Relaxed structures: amorphous SiO2/HfO2 with an oxide layer of 75% La and 25% Cs

Each slab has the added oxide between SiO2 below and HfO2 above. Learned potentials melted, quenched and relaxed it. DFT then relaxed only its middle, for up to 12 steps.

A slab (Cs2Hf24La6O106Si24), relaxed in r2SCAN:
162
Lattice="10.5 0 0 0 10.5 0 0 0 30" pbc="T T F"
O 10.183 8.895 5.268
O 0.717 1.18 5.491
O 9.416 6.224 5.539
O 10.373 3.712 5.617
O 7.665 4.291 5.888
O 4.187 0.811 5.986
O 5.076 3.48 6.031
Si 9.2 7.764 6.034
Si 0.645 10.102 5.963
O 7.568 8.087 6.087
O 2.205 9.547 6.118
O 2.51 2.918 6.167
Si 9.216 4.729 6.192
Si 0.905 2.618 6.293
O 4.89 8.663 6.441
Si 3.995 2.358 6.559
Si 6.223 4.49 6.636
O 5.842 6.102 6.598
Si 3.746 9.859 6.659
Si 6.169 7.696 6.896
O 10.27 10.38 7.296
O 9.73 7.758 7.568
O 9.373 4.705 7.823
O 0.59 2.769 7.913
O 4.166 2.169 8.18
O 6.368 3.982 8.164
Si 9.988 9.17 8.31
O 3.679 10.112 8.279
O 6.127 0.39 8.461
O 6.428 7.874 8.52
Si 10.389 3.931 8.835
Si 4.596 0.791 8.942
O 0.977 9.071 8.93
O 8.571 9.499 8.987
O 0.897 5.122 9.29
Si 7.465 0.124 9.425
Si 5.749 4.218 9.636
O 8.279 1.478 9.725
O 4.12 4.176 9.78
O 6.245 5.727 10.006
Si 6.094 7.315 9.998
O 9.909 3.293 10.238
O 1.958 7.285 10.46
Si 1.419 8.81 10.474
O 4.489 0.886 10.555
O 6.467 3.296 10.685
Si 1.213 5.856 10.708
O 4.767 7.873 10.714
O 6.899 10.234 10.926
Si 9.13 2.063 10.994
O 7.36 7.69 11.005
O 2.313 10.075 10.991
O 2.455 2.309 11.055
Si 3.301 3.743 11.116
O 0.082 8.818 11.374
Si 3.107 0.869 11.483
O 2.26 4.895 11.485
O 9.969 0.827 11.671
O 10.468 5.993 11.704
La 8.212 5.34 11.948
Si 7.16 8.998 11.987
O 8.412 2.801 12.228
O 4.308 3.609 12.354
Si 4.562 7.76 12.409
La 6.176 1.891 12.497
Si 10.016 9.877 12.498
O 5.096 6.269 12.782
O 8.512 9.275 12.767
O 5.829 8.8 12.867
O 3.625 0.928 13.026
O 3.136 8.114 12.965
Cs 0.485 3.048 13.828
O 8.539 6.103 13.833
O 0.377 9.736 13.802
Hf 4.314 4.886 14.014
La 0.995 7.183 13.981
O 7.275 0.789 14.123
O 2.55 5.473 14.432
O 4.814 2.73 14.637
Si 3.941 1.323 14.652
O 4.963 0.2 15.208
O 5.851 5.156 15.231
Si 6.591 0.458 15.529
O 2.606 1.515 15.489
O 10.344 6.921 15.902
La 7.963 6.754 15.953
O 6.673 1.757 16.527
O 0.758 3.597 16.518
O 7.192 9.767 16.479
Hf 6.004 3.664 16.612
Cs 0.134 10.267 16.739
O 3.952 4.048 16.994
O 7.661 4.712 17.044
Hf 2.374 2.815 17.106
La 0.346 5.454 17.905
Hf 6.893 0.021 18.441
O 8.793 6.721 18.377
O 5.121 9.12 18.438
O 2.417 1.331 18.498
O 2.535 6.437 18.534
O 5.852 3.828 18.643
O 8.684 0.941 18.663
O 5.671 6.318 18.701
O 5.316 1.163 18.814
O 2.015 3.881 18.893
Hf 3.992 5.085 18.987
O 9.38 4.009 19.176
Hf 7.562 5.122 19.153
O 1.828 9.168 19.175
Hf 3.644 10.209 19.215
O 7.219 9.076 19.798
Hf 5.644 7.792 20.109
La 9.262 8.182 20.142
Hf 8.973 2.291 20.166
Hf 2.298 7.552 20.22
Hf 2.212 2.42 20.279
Hf 5.684 2.517 20.316
O 3.961 3.644 20.433
O 7.357 3.659 20.582
O 0.503 6.662 20.609
O 0.369 1.591 20.674
O 3.962 6.326 20.698
O 7.366 6.533 20.704
O 3.939 8.861 20.662
O 3.737 1.103 20.772
O 7.253 1.152 20.754
O 2.125 2.391 22.389
O 5.625 2.388 22.389
O 9.131 2.393 22.39
O 2.124 7.64 22.387
O 5.628 7.637 22.385
O 9.136 7.643 22.388
O 2.122 5.113 22.585
O 5.624 5.11 22.582
O 9.125 5.113 22.582
O 2.126 10.363 22.588
O 5.625 10.361 22.582
O 9.127 10.363 22.587
Hf 0.376 0.978 22.875
Hf 3.875 0.977 22.874
Hf 7.375 0.975 22.874
Hf 0.374 6.23 22.871
Hf 3.873 6.225 22.867
Hf 7.374 6.225 22.869
Hf 2.121 3.64 23.974
Hf 5.622 3.639 23.974
Hf 9.125 3.642 23.974
Hf 2.126 8.889 23.974
Hf 5.625 8.887 23.972
Hf 9.128 8.891 23.976
O 0.375 2.349 24.347
O 3.873 2.344 24.347
O 7.371 2.344 24.345
O 0.375 7.596 24.348
O 3.876 7.592 24.341
O 7.376 7.594 24.341
O 0.371 4.791 24.401
O 3.873 4.785 24.395
O 7.373 4.786 24.396
O 0.377 10.039 24.404
O 3.877 10.034 24.399
O 7.374 10.035 24.4

A slab (Cs2Hf24La6O106Si24), relaxed in r2SCAN:
162
Lattice="10.5 0 0 0 10.5 0 0 0 30" pbc="T T F"
O 1.71 0.561 5.368
O 2.025 3.406 5.495
O 9.518 6.581 5.748
O 8.828 3.955 5.807
O 2.77 6.049 5.758
O 10.242 9.147 5.842
O 4.935 7.755 5.871
O 2.35 8.626 5.876
Si 1.447 2 6.089
O 10.325 1.927 6.212
Si 1.227 9.735 6.211
O 7.623 1.511 6.316
Si 3.375 7.465 6.326
O 7.717 8.217 6.422
Si 2.111 4.739 6.472
Si 9.323 7.994 6.53
Si 8.882 2.516 6.584
Si 9.522 5.212 6.59
Si 6.15 8.318 6.842
O 5.924 9.937 6.935
O 0.576 4.932 6.97
Si 6.875 0.625 7.483
O 2.175 1.933 7.546
O 3.033 4.495 7.767
O 1.116 10.161 7.801
O 8.635 5.38 7.958
O 3.365 7.484 7.952
O 9.944 7.774 8.036
O 8.842 2.826 8.181
O 5.944 7.46 8.222
O 8.086 10.448 8.328
O 5.98 1.523 8.475
Si 1.67 0.915 8.698
Si 8.258 4.146 8.933
Si 4.543 7.228 9.041
O 6.67 3.954 9.156
Si 3.383 4.392 9.314
O 2.841 0.262 9.601
Si 5.804 2.662 9.595
O 4.274 3.088 9.585
Si 10.322 8.036 9.556
O 0.75 1.786 9.71
O 4.243 5.732 9.659
Si 8.15 10.204 9.965
O 9.395 9.179 10.166
O 2.124 4.05 10.29
O 9.054 4.472 10.289
O 0.869 7.218 10.283
O 4.597 8.162 10.345
O 6.776 9.571 10.536
O 8.462 1.077 10.765
Si 1.421 2.702 10.901
O 6.187 2.257 11.092
Si 2.923 0.182 11.231
Si 5.448 9.118 11.377
O 4.449 10.386 11.647
O 2.407 1.678 11.72
O 1.924 9.505 11.729
Si 9.445 4.155 11.819
Si 7.53 1.819 11.919
O 0.3 3.253 11.906
O 8.28 3.206 12.402
O 9.695 5.521 12.644
O 5.767 8.344 12.731
Cs 4.01 5.246 12.772
O 10.196 8.358 12.862
Si 1.364 8.603 12.975
O 7.227 0.895 13.142
O 1.545 6.923 13.162
Si 10.38 6.798 13.41
O 6.415 6.315 14.238
Cs 10.387 0.94 14.344
Si 5.914 7.889 14.349
O 1.813 9.283 14.325
O 5.298 3.528 14.927
O 9.998 6.719 14.963
O 4.47 7.964 15.061
O 7.066 8.734 15.093
La 6.611 1.491 15.302
O 1.378 3.165 15.429
O 7.974 3.471 15.532
Hf 6.551 4.919 15.629
La 10.127 4.437 16.059
La 2.474 8.102 16.244
O 4.612 1.242 16.396
La 3.349 3.281 16.394
La 8.828 8.373 16.496
O 8.25 0.203 16.668
O 4.955 5.356 16.815
O 1.55 5.654 16.915
O 8.007 5.814 16.968
O 0.637 9.573 16.956
O 2.929 9.511 18.318
O 6.773 2.048 18.44
La 4.787 0.47 18.485
O 2.59 1.711 18.495
O 10.136 1.724 18.511
O 9.988 4.471 18.508
Hf 1.111 0.123 18.571
Hf 8.32 0.703 18.553
O 3.008 6.981 18.618
O 10.028 6.978 18.644
O 6.455 7.156 18.625
Hf 4.774 5.856 18.692
O 3.364 4.359 18.93
Hf 1.288 5.65 18.863
Hf 8.203 5.712 18.969
O 9.594 9.701 19.103
O 6.938 9.847 19.167
O 6.288 4.675 19.285
Hf 10.065 3.022 20.113
Hf 3.015 8.35 20.131
Hf 2.815 2.834 20.161
Hf 6.695 2.977 20.213
Hf 10.141 8.198 20.237
Hf 6.34 8.31 20.238
O 1.245 4.172 20.306
O 1.297 9.444 20.263
O 8.396 4.22 20.409
O 4.659 9.437 20.386
O 4.769 2.079 20.527
O 8.311 1.666 20.613
O 1.287 6.921 20.628
O 4.728 6.879 20.648
O 8.246 7.18 20.599
O 1.184 1.659 20.697
O 3.002 2.873 22.32
O 6.503 2.88 22.325
O 9.996 2.877 22.314
O 3.011 8.121 22.315
O 6.518 8.128 22.319
O 10.001 8.123 22.31
O 3.009 0.346 22.507
O 6.507 0.35 22.515
O 10.004 0.349 22.504
O 3.007 5.594 22.516
O 6.506 5.601 22.522
O 10.006 5.595 22.512
Hf 1.255 1.461 22.793
Hf 4.758 1.464 22.806
Hf 8.255 1.468 22.799
Hf 1.256 6.707 22.797
Hf 4.758 6.712 22.805
Hf 8.26 6.716 22.801
Hf 3.003 4.123 23.908
Hf 6.504 4.13 23.912
Hf 10.003 4.124 23.904
Hf 3.009 9.375 23.898
Hf 6.513 9.378 23.904
Hf 10.007 9.377 23.894
O 1.258 0.021 24.319
O 4.758 0.021 24.328
O 8.26 0.028 24.326
O 1.248 2.827 24.269
O 4.75 2.83 24.282
O 8.256 2.835 24.277
O 1.254 5.271 24.331
O 4.752 5.274 24.336
O 8.257 5.278 24.333
O 1.257 8.08 24.264
O 4.763 8.081 24.274
O 8.267 8.084 24.276

A slab (Cs2Hf24La6O106Si24), relaxed in r2SCAN:
162
Lattice="10.5 0 0 0 10.5 0 0 0 30" pbc="T T F"
O 8.546 9.016 5.19
O 9.991 1.163 5.387
O 8.214 6.169 5.42
O 1.482 3.083 5.815
O 9.409 3.753 5.832
Si 9.007 10.452 5.941
O 6.736 4.058 6.016
Si 7.879 7.685 5.953
O 2.165 5.665 6.099
O 6.249 7.796 6.109
O 7.59 0.715 6.158
Si 10.462 2.546 6.176
Si 8.198 4.75 6.262
O 4.088 3.887 6.436
O 3.49 7.952 6.402
Si 2.477 4.132 6.583
O 5.176 10.099 6.625
Si 4.969 8.501 6.847
Si 2.273 7.023 6.997
O 0.841 7.789 7.046
Si 5.566 3.624 7.064
Si 6.334 0.602 7.177
O 9.816 9.944 7.267
O 5.664 2.043 7.377
O 8.616 7.689 7.391
O 10.492 2.224 7.759
Si 10.016 8.405 7.767
O 8.33 4.993 7.879
O 2.137 4.033 8.168
O 4.992 8.235 8.435
O 6.987 0.029 8.542
O 5.89 4.426 8.463
O 2.608 6.528 8.522
Si 7.31 4.896 9.143
Si 0.045 1.702 9.241
Si 2.372 5.15 9.318
O 10.21 8.257 9.343
O 1.166 0.555 9.423
O 9.053 1.312 9.671
O 7.723 3.582 10.014
Si 4.464 8.569 9.969
Si 6.969 10.284 10.145
O 0.4 2.95 10.168
O 7.663 6.077 10.235
O 3.047 9.397 10.204
O 3.598 4.814 10.289
O 1.103 5.351 10.303
O 5.658 9.462 10.61
Si 8.127 2.191 10.715
O 8.289 9.489 10.69
Si 1.807 10.34 10.738
O 4.436 7.225 10.832
Si 9.724 8.744 10.798
O 6.834 1.213 10.887
Si 0.463 4.15 11.186
O 0.533 9.512 11.407
Si 4.09 5.784 11.514
Si 8.558 6.078 11.622
O 2.284 0.988 11.789
O 9.67 4.905 11.818
O 9.393 7.464 11.753
O 5.477 5.068 11.972
O 8.91 2.362 12.066
O 1.346 3.568 12.425
O 3.053 5.974 12.701
Si 1.956 2.088 12.989
O 7.663 5.939 12.987
Si 6.333 5.043 13.354
O 3.379 2.533 13.674
O 6.544 3.498 13.87
O 0.869 1.526 13.997
Cs 6.291 9.008 14.204
La 9.102 2.342 14.274
La 1.424 5.611 14.261
O 5.409 5.562 14.568
Hf 4.617 3.579 14.832
O 8.33 0.501 15.247
O 10.362 4.091 15.377
O 3.056 4.648 15.711
O 1.152 7.17 15.8
Cs 2.312 0.001 16.075
O 4.647 2.562 16.511
O 4.846 8.617 16.885
Si 10.347 3.667 16.96
La 9.55 7.411 16.965
O 7.641 9.005 16.95
Hf 8.697 0.264 17.138
O 9.317 2.384 17.109
La 3.372 6.947 17.324
O 1.271 2.945 17.467
O 10.207 9.58 17.529
Hf 3.239 3.698 17.556
O 10.197 5.136 17.697
O 4.857 4.984 17.865
Hf 6.106 8.871 18.344
O 7.498 0.396 18.83
O 1.802 7.566 18.844
O 1.53 0.244 18.934
O 2.437 4.981 18.913
O 7.346 7.187 18.942
O 3.299 2.519 19.204
La 5.699 2.097 19.253
O 7.425 4.034 19.276
O 9.903 7.398 19.256
O 4.849 7.415 19.365
O 5.01 10.271 19.382
Hf 1.04 2.019 19.515
Hf 6.023 5.596 19.463
Hf 0.604 5.763 19.61
Hf 0.726 9.083 19.597
O 0.042 3.799 19.786
O 9.667 1.628 20.358
O 4.918 4.223 20.507
Hf 8.731 3.703 20.733
Hf 8.387 7.396 20.75
O 9.517 9.274 20.741
Hf 8.223 0.294 20.811
Hf 3.015 4.029 20.807
O 9.459 5.642 20.948
La 4.113 8.91 21.053
O 7.161 2.1 21.207
O 1.834 9.113 21.235
O 6.972 9.104 21.215
O 1.882 2.362 21.27
O 1.811 5.595 21.27
O 6.917 5.942 21.271
O 3.068 0.423 22.904
O 8.32 0.425 22.912
O 3.067 3.927 22.905
O 8.317 3.928 22.912
O 3.069 7.425 22.904
O 8.32 7.424 22.911
O 0.541 0.43 23.103
O 5.793 0.432 23.103
O 0.539 3.929 23.101
O 5.792 3.931 23.104
O 0.542 7.429 23.102
O 5.793 7.431 23.105
Hf 1.655 2.181 23.388
Hf 6.907 2.181 23.395
Hf 1.656 5.679 23.389
Hf 6.907 5.68 23.397
Hf 1.657 9.179 23.389
Hf 6.908 9.181 23.396
Hf 4.32 0.429 24.489
Hf 9.572 0.429 24.496
Hf 4.32 3.929 24.489
Hf 9.572 3.929 24.495
Hf 4.32 7.429 24.49
Hf 9.572 7.429 24.494
O 0.218 2.18 24.916
O 3.025 2.178 24.859
O 5.466 2.18 24.917
O 8.277 2.181 24.868
O 0.22 5.678 24.915
O 3.027 5.681 24.86
O 5.467 5.679 24.918
O 8.277 5.681 24.871
O 0.219 9.181 24.915
O 3.027 9.177 24.862
O 5.467 9.182 24.916
O 8.278 9.177 24.869

A slab (Cs2Hf24La6O106Si24), relaxed in r2SCAN:
162
Lattice="10.5 0 0 0 10.5 0 0 0 30" pbc="T T F"
O 1.194 2.421 5.278
O 9.444 0.815 5.637
O 3.773 2.955 5.703
O 1.853 4.984 5.66
O 1.628 7.661 5.755
O 5.391 8.342 5.912
O 7.312 9.922 5.936
Si 2.246 3.444 5.995
O 3.962 6.274 5.982
O 5.031 0.62 6.052
Si 0.433 1.247 6.099
O 1.341 10.381 6.056
O 9.752 8.802 6.226
Si 2.404 6.354 6.35
O 6.418 5.698 6.483
Si 0.856 8.887 6.494
Si 5.823 9.786 6.525
Si 8.786 10.09 6.489
Si 4.861 2.137 6.61
O 6.269 3.005 6.622
Si 5.295 6.881 6.625
Si 6.443 4.4 7.475
O 0.125 1.775 7.603
O 2.088 3.343 7.594
O 2.34 6.485 7.98
O 1.108 8.76 8.091
O 8.699 10.322 8.104
O 4.353 1.982 8.161
O 5.27 7.155 8.227
O 5.719 9.681 8.154
O 5.158 4.375 8.47
O 7.704 4.504 8.506
Si 0.986 2.712 8.583
Si 1.553 7.498 8.993
Si 5.941 8.342 9.083
O 0.121 3.906 9.23
Si 4.385 3.167 9.281
O 7.695 2.072 9.387
O 0.216 6.704 9.365
O 1.677 1.604 9.547
Si 8.483 0.634 9.556
O 7.216 7.165 9.612
Si 7.599 5.557 9.822
O 3.039 3.73 10.015
Si 0.027 5.28 10.079
O 2.471 7.87 10.252
O 9.881 0.932 10.364
O 5.066 8.523 10.414
O 5.284 2.528 10.469
Si 6.87 2.824 10.619
O 9.033 5.492 10.617
O 7.581 10.313 10.665
O 6.84 4.473 10.81
Si 0.877 1.248 10.914
O 1.148 5.156 11.238
Si 3.776 8.007 11.265
Si 2.164 3.873 11.392
O 1.127 2.655 11.733
O 1.477 0.075 11.794
O 7.476 2.136 11.941
O 4.063 6.577 11.983
Si 7.403 0.462 12.254
O 3.474 9.115 12.359
O 3.199 4.15 12.573
Cs 10.285 8.082 12.723
O 6.047 0.301 13.083
Si 2.513 10.229 13.059
O 8.591 10.473 13.208
Cs 9.107 4.105 13.348
Si 3.508 5.674 13.259
O 3.336 0.93 13.726
O 2.192 6.269 13.926
O 1.655 9.562 14.232
La 4.623 2.743 14.415
O 4.557 5.191 14.384
La 7.155 10.44 15.216
O 6.922 2.479 15.278
O 2.515 3.077 15.481
O 10.134 2.682 15.565
O 7.258 8.294 16.119
La 2.716 6.048 16.25
La 2.723 10.199 16.16
Si 1.104 2.901 16.258
O 8.308 4.813 16.254
Hf 8.38 2.885 16.621
O 3.596 8.175 16.573
O 5.078 0.361 16.781
La 8.857 6.846 16.755
O 0.635 7.753 16.795
O 1.225 1.458 17.097
O 0.966 4.363 17.059
O 7.812 0.971 17.31
O 4.695 5.735 17.688
La 5.541 8.015 17.731
Hf 6.037 1.127 18.362
O 9.845 2.857 18.541
O 7.239 3.15 18.472
O 4.746 2.831 18.606
O 7.194 6.242 18.655
O 2.017 6.28 18.71
Hf 0.783 8.099 18.697
O 1.976 9.876 18.693
Hf 5.762 4.611 18.872
O 9.917 6.505 19.015
O 9.722 9.318 18.986
O 6.631 9.765 18.969
Hf 0.685 1.192 19.054
Hf 0.573 4.606 19.091
O 1.877 2.893 19.182
O 4.343 0.768 19.87
O 4.186 8.048 19.907
Hf 3.526 2.647 20.236
Hf 8.435 2.799 20.16
Hf 8.191 9.925 20.163
O 9.543 1.081 20.276
O 4.245 4.648 20.278
Hf 8.314 6.201 20.304
O 9.483 4.499 20.435
Hf 3.117 6.341 20.372
Hf 3.183 9.739 20.381
O 7.03 1.252 20.565
O 1.913 0.989 20.724
O 6.957 4.597 20.668
O 1.733 8.072 20.689
O 1.679 4.833 20.756
O 7.699 8.066 20.784
O 5.239 2.848 22.294
O 10.489 2.849 22.293
O 5.238 6.351 22.293
O 10.488 6.351 22.292
O 5.238 9.848 22.292
O 10.489 9.851 22.291
O 2.517 2.842 22.489
O 7.767 2.843 22.49
O 2.517 6.34 22.488
O 7.767 6.341 22.491
O 2.517 9.842 22.488
O 7.767 9.842 22.488
Hf 1.403 1.092 22.777
Hf 6.654 1.091 22.776
Hf 1.404 4.592 22.777
Hf 6.654 4.593 22.778
Hf 1.404 8.092 22.775
Hf 6.654 8.092 22.777
Hf 3.99 2.841 23.879
Hf 9.241 2.842 23.878
Hf 3.989 6.341 23.878
Hf 9.24 6.342 23.877
Hf 3.99 9.84 23.877
Hf 9.24 9.842 23.877
O 5.285 1.093 24.249
O 0.036 4.597 24.247
O 5.285 4.596 24.25
O 0.036 8.097 24.248
O 5.285 8.096 24.25
O 0.036 1.097 24.25
O 2.845 1.091 24.303
O 8.095 1.092 24.301
O 2.844 4.59 24.303
O 8.095 4.592 24.305
O 2.844 8.09 24.301
O 8.095 8.092 24.302

A slab (Cs2Hf24La6O106Si24), relaxed in r2SCAN:
162
Lattice="10.5 0 0 0 10.5 0 0 0 30" pbc="T T F"
O 4.05 3.231 5.348
O 6.595 4.036 5.42
O 1.349 4.02 5.6
O 7.47 6.649 5.611
O 6.12 1.372 5.757
O 3.249 5.728 5.83
O 5.039 7.69 5.766
Si 5.555 2.891 5.932
O 9.084 4.483 6.019
O 6.96 9.418 5.967
Si 2.902 4.169 6.08
Si 7.578 5.099 6.184
Si 6.583 7.89 6.247
O 8.576 0.774 6.439
Si 0.034 3.964 6.584
Si 3.808 7.034 6.594
Si 7.029 0.372 6.693
O 2.605 8.134 6.704
O 0.534 10.145 6.936
O 0.008 2.388 6.972
Si 9.966 0.881 7.249
O 5.448 2.96 7.539
Si 1.488 8.949 7.59
O 2.979 3.756 7.671
O 6.995 5.216 7.72
O 0.316 5.029 7.776
O 6.71 7.757 7.871
O 4.504 6.445 7.968
O 0.514 7.755 8.146
O 6.599 0.377 8.318
Si 6.077 6.374 8.438
Si 4.164 3.02 8.495
O 2.411 9.719 8.676
O 9.461 0.794 8.778
Si 0.559 6.25 8.787
O 3.743 1.508 8.904
Si 3.419 0.066 9.595
O 9.655 6.035 9.655
O 4.822 9.712 9.731
O 4.55 3.852 9.844
Si 6.346 10.249 9.777
O 9.123 3.321 9.878
O 1.756 6.067 9.86
Si 9.787 1.808 10.041
O 6.183 6.32 10.002
O 0.833 1.98 10.297
O 7.31 9.057 10.351
Si 9.357 4.756 10.609
O 6.514 0.951 10.891
O 2.859 0.132 11.079
O 9.082 1.139 11.383
Si 1.579 5.572 11.421
Si 4.335 3.969 11.457
O 8.014 5.072 11.488
Si 6.634 5.898 11.462
O 0.184 4.689 11.585
O 2.782 4.502 11.693
Si 7.823 8.554 11.826
O 9.302 8.039 11.948
Si 7.632 0.927 12.071
O 5.375 5.089 12.079
La 2.098 1.879 12.159
O 4.304 2.613 12.258
O 6.786 7.301 12.309
O 1.624 6.725 12.505
Cs 3.905 8.478 12.578
O 7.542 9.909 12.776
O 7.477 1.927 13.307
La 10.286 7.33 13.87
O 2.585 0.648 14.133
O 6.369 3.938 14.703
O 9.486 5.265 14.748
O 8.199 7.914 14.701
Si 7.116 2.543 14.798
O 10.294 9.718 14.792
La 6.743 6.263 15.138
Cs 3.64 3.447 15.387
Hf 1.371 0.141 15.51
O 8.612 2.787 15.523
O 4.46 7.371 15.548
La 8.144 9.983 15.483
O 6.392 1.284 15.599
Si 9.182 4.285 15.984
O 2.363 9.152 16.242
La 4.577 9.864 16.43
O 1.585 1.696 16.695
O 7.985 5.054 16.808
O 6.575 8.743 16.789
Si 4.135 6.637 16.946
O 10.491 4.091 16.967
O 2.65 5.968 17.138
O 5.396 5.64 17.189
Hf 1.19 4.989 18.207
O 4.147 7.71 18.205
O 0.098 6.725 18.295
La 1.645 8.465 18.45
O 0.367 10.377 18.366
O 3.097 0.045 18.466
O 5.5 3.23 18.501
Hf 6.863 4.929 18.547
O 8.139 10.443 18.498
O 5.601 10.495 18.524
O 8.058 3.212 18.616
O 2.518 3.422 18.637
Hf 1.673 1.476 18.666
O 7.696 6.913 18.738
Hf 6.893 8.8 18.816
Hf 6.74 1.65 19.024
O 0.101 4.866 19.925
O 0.084 1.791 19.95
Hf 4.078 3.492 20.006
O 5.382 5.297 19.986
Hf 9.373 6.854 19.968
Hf 9.563 10.336 19.995
Hf 4.237 10.406 20.137
Hf 9.331 3.353 20.169
Hf 4.266 6.943 20.206
O 0.032 8.544 20.203
O 5.481 8.62 20.282
O 5.35 1.674 20.449
O 2.844 1.629 20.509
O 8.076 5.088 20.49
O 2.901 5.32 20.459
O 2.918 8.647 20.535
O 8.132 8.736 20.5
O 8.074 1.574 20.585
O 3.998 3.41 22.2
O 9.248 3.412 22.195
O 3.996 6.908 22.194
O 9.246 6.91 22.188
O 4.001 10.414 22.2
O 9.25 10.415 22.193
O 1.468 3.411 22.394
O 6.717 3.409 22.393
O 1.465 6.911 22.383
O 6.716 6.91 22.383
O 1.471 10.413 22.393
O 6.718 10.409 22.39
Hf 2.585 1.663 22.684
Hf 7.834 1.66 22.677
Hf 2.582 5.163 22.678
Hf 7.832 5.16 22.672
Hf 2.582 8.66 22.675
Hf 7.832 8.66 22.67
Hf 5.246 3.409 23.785
Hf 10.493 3.411 23.783
Hf 5.245 6.908 23.778
Hf 10.493 6.91 23.775
Hf 5.247 10.408 23.785
Hf 10.496 10.41 23.781
O 9.197 8.662 24.145
O 1.139 1.661 24.208
O 3.948 1.663 24.164
O 6.391 1.657 24.204
O 9.197 1.663 24.155
O 1.138 5.163 24.202
O 3.946 5.163 24.155
O 6.39 5.161 24.2
O 9.195 5.166 24.151
O 1.14 8.658 24.2
O 3.948 8.659 24.15
O 6.391 8.656 24.2

A slab (Cs2Hf24La6O106Si24), relaxed in r2SCAN:
162
Lattice="10.5 0 0 0 10.5 0 0 0 30" pbc="T T F"
O 5.556 5.339 5.393
O 2.915 6.08 5.42
O 3.831 10.454 5.433
O 4.749 7.971 5.514
O 6.627 9.704 5.537
O 1.243 9.675 5.668
O 7.293 3.114 5.946
Si 4.431 6.442 5.899
O 9.223 9.119 5.936
Si 5.069 9.499 5.973
O 1.045 4.351 6.054
O 0.517 7.113 6.052
Si 2.395 0.167 6.231
O 1.891 1.73 6.286
Si 1.555 5.878 6.31
O 9.864 2.401 6.357
Si 6.113 4.17 6.392
Si 0.204 8.68 6.444
Si 7.862 9.688 6.614
Si 0.844 2.901 6.79
Si 8.362 2.306 6.923
O 4.822 3.277 6.864
O 8.015 0.734 7.102
O 4.457 6.346 7.513
O 5.171 9.845 7.572
O 6.718 4.893 7.731
O 2.683 10.059 7.718
O 7.599 8.615 7.829
O 1.917 5.953 7.891
O 0.293 8.938 8.051
Si 4.509 2.993 8.444
O 8.348 3.036 8.394
O 0.941 3.118 8.404
O 3.85 1.557 8.643
Si 3.371 5.82 8.576
Si 4.021 10.445 8.553
Si 9.173 8.66 8.748
Si 7.117 3.914 8.974
O 3.652 4.265 8.993
O 5.867 2.897 9.306
O 9.549 7.374 9.698
O 9.037 9.973 9.693
O 0.829 0.902 9.908
Si 0.701 2.554 9.907
O 3.568 6.771 9.85
O 4.086 9.9 10.05
O 7.26 4.702 10.357
O 9.695 2.8 10.529
Si 10.28 10.425 10.657
O 1.692 3.313 10.887
Si 10.475 7.477 11.059
O 0.439 9.032 11.193
O 1.409 6.693 11.287
Si 3.08 6.863 11.386
Si 4.214 9.776 11.659
O 7.508 1.941 11.848
Si 9.138 2.196 11.942
O 9.729 0.656 11.987
La 5.715 4.374 11.989
O 3.627 8.283 11.985
O 5.79 10.112 12.018
O 3.586 5.606 12.234
O 9.587 6.839 12.237
O 3.318 0.311 12.552
O 5.195 2.039 12.637
Si 6.474 0.959 12.684
La 1.183 4.286 12.777
O 9.682 3.093 13.135
Si 3.793 1.623 13.47
O 2.739 2.812 13.456
O 7.436 5.994 13.571
Si 8.789 6.945 13.668
O 8.392 8.47 13.939
O 7.118 0.649 14.114
Cs 0.857 9.772 14.154
O 5.847 4.128 14.341
O 9.799 6.315 14.776
O 4.317 1.262 14.929
Si 6.603 5.445 14.928
Hf 7.804 9.571 15.549
O 5.709 6.573 15.579
La 6.784 2.333 16.03
O 7.659 4.811 16.004
O 2.592 8.668 16.049
O 9.079 0.463 16.225
Cs 3.159 4.062 16.174
O 1.524 1.27 16.331
O 0.007 3.909 16.402
O 6.106 9.821 16.483
Hf 9.446 5.543 16.647
O 8.36 8.057 16.789
La 3.546 0.328 16.923
Hf 10.341 1.974 16.938
O 5.297 2.429 17.607
Hf 2.153 7.719 17.616
La 5.7 7.666 17.618
O 8.456 2.586 17.741
O 0.422 6.543 17.786
O 3.52 6.252 17.957
O 3.697 8.959 18.496
O 8.727 5.565 18.607
O 1.173 9.174 18.691
La 9.419 8.758 18.757
O 3.219 1.914 18.942
O 0.16 1.911 18.958
O 6.881 1.118 19.334
O 5.817 5.915 19.303
O 7.102 8.613 19.42
Hf 5.172 2.253 19.6
Hf 8.587 2.264 19.662
O 1.818 4.371 19.829
Hf 0.263 5.681 19.822
Hf 3.639 5.734 19.88
O 1.855 7.028 20
O 6.995 3.542 20.065
Hf 1.746 2.197 20.166
Hf 7.464 5.428 20.164
Hf 2.64 9.057 20.216
O 4.829 0.326 20.549
O 8.888 0.312 20.516
O 4.32 3.889 20.544
O 9.549 4.016 20.538
O 9.467 7.143 20.545
O 4.191 7.538 20.643
Hf 6.842 10.067 20.574
O 2.019 0.35 20.751
O 0.513 2.145 22.162
O 5.763 2.146 22.16
O 0.514 5.646 22.164
O 5.764 5.647 22.162
O 0.517 9.14 22.166
O 5.765 9.143 22.162
O 8.486 2.144 22.354
O 3.236 2.154 22.355
O 8.487 5.649 22.358
O 3.235 5.656 22.358
O 8.488 9.145 22.357
O 3.236 9.151 22.357
Hf 4.351 0.401 22.643
Hf 9.602 0.396 22.644
Hf 4.351 3.904 22.643
Hf 9.601 3.897 22.644
Hf 4.354 7.402 22.646
Hf 9.605 7.397 22.649
Hf 7.014 2.145 23.744
Hf 1.766 2.152 23.746
Hf 7.016 5.646 23.747
Hf 1.766 5.652 23.75
Hf 7.017 9.145 23.747
Hf 1.769 9.15 23.75
O 0.47 0.402 24.119
O 5.719 0.4 24.118
O 0.47 3.902 24.119
O 5.72 3.9 24.118
O 0.475 7.396 24.125
O 5.724 7.397 24.12
O 2.912 0.403 24.168
O 8.161 0.395 24.169
O 2.912 3.903 24.17
O 8.161 3.894 24.167
O 2.918 7.404 24.177
O 8.166 7.397 24.174
